Relaxed point defects in Zn3BeO4 (I-42m)

Each is one defect in a periodic cell, named by the atoms that it adds and removes. Nearby atoms may have rearranged, and its site needn't be the most stable one. Unless it was free, the lattice is the bulk crystal's, which may come from another functional.

Zn in place of one O atom (Be10O39Zn31, charge +3, atomic moments summing to 0.7 μB), loosely relaxed in r2SCAN:
80
Lattice="-4.3749 0 8.6165 -8.7497 4.3749 0 -6.5623 -6.5623 -4.3083" pbc="T T T"
O -7.863 -5.425 -3.4
O -9.733 -3.458 -3.334
Zn -6.735 -4.161 -2.669
Zn -11.005 -4.397 -2.162
Zn -13.075 -2.179 -2.198
Zn -8.795 -2.195 -2.184
Zn -10.872 -0.024 -2.222
O -11.773 1.316 -1.091
O -10.014 -5.637 -1.004
O -7.478 -3.295 -1.003
O -11.953 -3.123 -0.955
O -9.977 -1.252 -0.965
O -5.605 -1.276 -0.983
O -7.523 1.227 -0.969
Zn -6.184 -4.764 -0.386
Be -10.859 2.244 -0.052
Zn -8.914 -4.4 -0.028
Be -10.936 -2.209 -0.007
Be -6.548 -2.169 -0.044
Zn -8.726 -0.015 -0.022
Zn -4.398 -0.035 0.01
Be -6.571 2.171 -0.005
Zn -12.614 0.216 0.148
Be -15.614 -2.626 0.255
O -5.57 -3.301 0.878
O -16.214 -1.256 0.874
O -7.498 -1.29 0.908
O -3.16 -1.286 0.925
O -9.977 1.213 0.915
O -5.629 1.207 0.941
O -14.387 -3.217 0.97
O -9.997 -3.16 0.956
O -11.869 -1.272 1.007
O -7.517 3.171 0.993
Zn -8.731 -2.21 2.116
Zn -2.236 -0.061 2.14
Zn -6.582 -0.033 2.131
Zn -8.742 2.141 2.121
Zn -10.972 -4.386 2.152
Zn -17.59 -2.224 2.195
Zn -13.143 -2.243 2.153
Zn -4.368 -2.193 2.162
Zn -10.847 0.013 2.179
Zn -15.288 -0.034 2.29
O -9.703 -5.31 3.337
O -16.558 -3.414 3.327
O -7.77 -3.411 3.319
O -9.655 -0.968 3.309
O -5.338 -0.99 3.309
O -12.197 0.882 3.286
O -7.79 0.947 3.317
O -9.758 3.335 3.34
O -12.179 -3.442 3.374
O -14.08 -1.038 3.364
Zn -10.957 -2.094 4.194
Be -13.203 -4.414 4.27
Be -8.724 -4.352 4.261
Zn -15.332 -2.23 4.316
Zn -6.56 -2.174 4.315
Be -13.129 -0.044 4.298
Be -8.723 -0.004 4.29
Be -4.394 -0.025 4.282
Zn -11.032 2.074 4.311
Zn -6.567 2.132 4.287
O -9.663 -3.325 5.163
O -7.767 -0.937 5.244
O -14.06 0.95 5.215
O -9.732 0.932 5.242
O -5.321 0.947 5.245
O -12.15 3.403 5.236
O -12.167 -0.988 5.279
O -16.554 -0.942 5.259
Zn -8.728 -2.144 6.415
Zn -13.129 2.159 6.438
Zn -10.946 -0.015 6.468
Zn -6.544 -0.005 6.451
Zn -8.8 2.083 6.507
O -5.546 -1.199 7.63
O -7.551 1.181 7.648
Zn -13.093 4.357 8.592

Be in place of one O atom (Be11O39Zn30, charge +2), loosely relaxed in r2SCAN:
80
Lattice="-4.3749 0 8.6165 -8.7497 4.3749 0 -6.5623 -6.5623 -4.3083" pbc="T T T"
O -9.703 -3.435 -3.342
O -7.512 -5.598 -2.988
Be -15.431 -2.305 -2.197
Zn -8.696 -2.216 -2.162
Zn -10.898 0.032 -2.174
Zn -11.006 -4.295 -2.148
Zn -6.229 -4.37 -1.941
Zn -13.133 -1.838 -1.937
O -7.462 -3.182 -0.989
O -11.957 -3.081 -0.975
O -9.965 -1.249 -1.009
O -5.606 -1.219 -0.98
O -11.859 1.259 -0.987
O -10.044 -5.516 -0.916
O -7.515 1.257 -0.946
Zn -8.742 -0.052 -0.05
Zn -13.149 -0.024 -0.138
Be -6.429 2.061 -0.114
Zn -13.105 -4.365 -0.009
Zn -8.729 -4.333 -0.018
Be -10.938 -2.164 -0.027
Be -6.547 -2.198 -0.015
Zn -4.398 -0.043 0.002
Be -10.921 2.186 -0.023
Be -15.493 -2.377 0.264
O -5.581 -3.185 0.914
O -9.977 -3.112 0.932
O -11.934 -1.214 0.912
O -7.507 -1.24 0.939
O -9.98 1.189 0.916
O -14.372 -3.167 0.998
O -3.155 -1.253 0.954
O -16.267 -1.233 0.966
O -5.62 1.236 0.97
O -7.783 3.437 1.308
Zn -10.933 -4.321 2.113
Zn -13.108 -2.151 2.148
Zn -4.397 -2.248 2.136
Zn -10.96 -0.038 2.115
Zn -8.727 1.9 2.132
Zn -17.502 -2.182 2.181
Zn -8.745 -2.179 2.15
Zn -6.532 -0.064 2.152
Zn -15.283 0.018 2.16
Zn -2.477 0.034 2.17
O -9.684 -5.278 3.301
O -7.766 -3.395 3.325
O -14.08 -0.969 3.346
O -5.291 -0.969 3.345
O -9.711 -0.941 3.329
O -12.153 0.94 3.322
O -9.623 3.492 3.295
O -16.539 -3.416 3.376
O -12.178 -3.429 3.353
O -7.734 0.915 3.384
Zn -10.919 -6.508 4.084
Be -13.257 -4.231 4.187
Be -8.723 -4.331 4.294
Zn -15.309 -2.152 4.34
Zn -10.929 -2.182 4.307
Zn -6.556 -2.18 4.308
Be -13.121 -0.009 4.3
Be -8.744 -0.024 4.312
Be -4.394 0.019 4.327
Zn -10.983 2.134 4.312
O -9.701 -3.386 5.234
O -16.519 -0.931 5.246
O -14.053 0.978 5.244
O -12.121 3.431 5.248
O -12.16 -0.959 5.259
O -7.793 -0.956 5.268
O -9.706 0.986 5.257
O -5.341 0.969 5.291
Zn -10.945 -0.01 6.44
Zn -6.578 -0.005 6.444
Zn -13.115 2.193 6.432
Zn -8.733 -2.186 6.452
Zn -8.747 2.135 6.501
O -5.585 -1.213 7.636
O -7.507 1.207 7.709

Be in place of one O atom (Be11O39Zn30, charge +4), relaxed in r2SCAN:
80
Lattice="-4.3749 0 8.6165 -8.7497 4.3749 0 -6.5623 -6.5623 -4.3083" pbc="T T T"
O -9.707 -3.42 -3.337
O -7.515 -5.647 -2.926
Zn -6.687 -4.048 -2.325
Zn -12.81 -2.277 -2.311
Be -15.522 -2.392 -2.189
Zn -8.779 -2.135 -2.155
Zn -10.888 0.045 -2.189
Zn -10.932 -4.376 -2.135
O -10.005 -1.215 -0.982
O -5.612 -1.232 -0.988
O -7.501 1.24 -0.964
O -11.834 1.294 -1.024
O -10.022 -5.535 -0.871
O -11.909 -3.149 -0.93
O -7.545 -3.133 -0.948
Be -6.368 1.987 -0.185
Zn -8.751 -4.337 0.041
Be -10.922 -2.166 -0.007
Be -6.56 -2.167 -0.014
Zn -4.395 -0.056 -0.013
Zn -8.726 -0.043 -0.044
Be -10.885 2.218 -0.027
Zn -12.878 0.255 0.172
Be -15.56 -2.447 0.332
O -5.597 -3.173 0.913
O -3.164 -1.273 0.95
O -11.935 -1.22 0.918
O -7.493 -1.217 0.944
O -9.984 1.193 0.913
O -14.366 -3.165 0.995
O -9.978 -3.094 0.966
O -16.258 -1.235 0.966
O -5.599 1.241 0.966
O -7.833 3.455 1.368
Zn -10.931 -4.319 2.124
Zn -13.111 -2.168 2.145
Zn -8.712 -2.167 2.144
Zn -10.918 -0.036 2.147
Zn -17.521 -2.181 2.182
Zn -4.426 -2.199 2.191
Zn -15.299 0.019 2.161
Zn -6.525 -0.046 2.157
Zn -2.529 -0.032 2.219
Zn -8.736 1.844 2.16
O -9.684 -5.28 3.321
O -7.766 -3.394 3.329
O -14.07 -0.96 3.322
O -9.679 -0.934 3.328
O -12.165 0.929 3.295
O -9.636 3.471 3.329
O -16.533 -3.413 3.374
O -12.173 -3.425 3.378
O -5.301 -0.945 3.368
O -7.717 0.914 3.403
Zn -10.919 -6.504 4.08
Be -13.321 -4.19 4.138
Zn -10.926 -2.119 4.247
Be -8.723 -4.328 4.27
Zn -6.559 -2.171 4.315
Zn -15.272 -2.148 4.265
Be -13.125 -0.002 4.288
Be -8.724 -0.022 4.326
Zn -11.02 2.1 4.331
Zn -6.542 2.168 4.342
Be -4.395 0.014 4.365
O -9.69 -3.379 5.222
O -12.172 -0.968 5.247
O -16.512 -0.915 5.234
O -14.051 0.977 5.234
O -9.713 0.975 5.249
O -7.783 -0.952 5.278
O -5.328 0.965 5.323
O -12.119 3.419 5.262
Zn -8.74 -2.162 6.439
Zn -10.947 -0.03 6.422
Zn -13.114 2.181 6.437
Zn -6.57 -0.009 6.457
Zn -8.751 2.11 6.48
O -5.565 -1.206 7.65
O -7.517 1.212 7.705

Be in place of one O atom (Be11O39Zn30, charge +3, atomic moments summing to 0.6 μB), loosely relaxed in r2SCAN:
80
Lattice="-4.3749 0 8.6165 -8.7497 4.3749 0 -6.5623 -6.5623 -4.3083" pbc="T T T"
O -9.712 -3.427 -3.34
O -7.509 -5.608 -2.952
Zn -10.992 -4.322 -2.151
Be -15.484 -2.341 -2.186
Zn -8.727 -2.194 -2.158
Zn -10.877 0.036 -2.183
Zn -6.387 -4.24 -2.076
Zn -13.018 -1.975 -2.053
O -7.5 -3.165 -0.962
O -11.938 -3.106 -0.952
O -9.977 -1.238 -0.997
O -5.606 -1.23 -0.987
O -7.508 1.249 -0.957
O -11.846 1.267 -1.005
O -10.042 -5.514 -0.902
Be -6.389 2.017 -0.16
Zn -13.101 -4.378 0.006
Zn -8.748 -4.336 0.019
Be -10.927 -2.168 -0.016
Be -6.554 -2.183 -0.013
Zn -4.393 -0.053 -0.008
Zn -8.731 -0.049 -0.049
Zn -13.057 0.071 -0.047
Be -10.905 2.195 -0.019
Be -15.536 -2.418 0.304
O -5.589 -3.192 0.903
O -11.944 -1.219 0.904
O -7.499 -1.232 0.942
O -9.977 1.188 0.915
O -14.367 -3.163 0.991
O -9.979 -3.102 0.955
O -3.155 -1.262 0.953
O -16.265 -1.233 0.968
O -5.609 1.23 0.959
O -7.808 3.461 1.353
Zn -10.935 -4.323 2.12
Zn -4.407 -2.242 2.148
Zn -10.947 -0.042 2.117
Zn -8.73 1.88 2.148
Zn -17.516 -2.182 2.183
Zn -13.113 -2.157 2.151
Zn -8.73 -2.168 2.152
Zn -6.526 -0.057 2.152
Zn -15.288 0.012 2.163
Zn -2.506 0.02 2.186
O -9.684 -5.277 3.313
O -7.761 -3.392 3.323
O -14.083 -0.972 3.344
O -5.287 -0.963 3.343
O -9.706 -0.941 3.33
O -12.159 0.926 3.306
O -9.639 3.487 3.314
O -16.534 -3.416 3.368
O -12.177 -3.425 3.362
O -7.725 0.914 3.39
Zn -10.917 -6.504 4.088
Be -13.288 -4.207 4.166
Be -8.716 -4.324 4.277
Zn -15.307 -2.153 4.321
Zn -10.932 -2.161 4.291
Zn -6.548 -2.175 4.304
Be -13.124 -0.01 4.295
Be -8.736 -0.023 4.315
Be -4.394 0.019 4.336
Zn -11.008 2.115 4.316
O -9.684 -3.378 5.229
O -16.518 -0.914 5.245
O -14.046 0.981 5.24
O -9.709 0.983 5.25
O -12.12 3.43 5.249
O -12.167 -0.965 5.258
O -7.78 -0.95 5.265
O -5.335 0.966 5.301
Zn -8.72 -2.163 6.442
Zn -10.944 -0.02 6.429
Zn -13.112 2.194 6.435
Zn -6.568 -0.007 6.452
Zn -8.743 2.124 6.487
O -5.574 -1.211 7.648
O -7.508 1.209 7.706
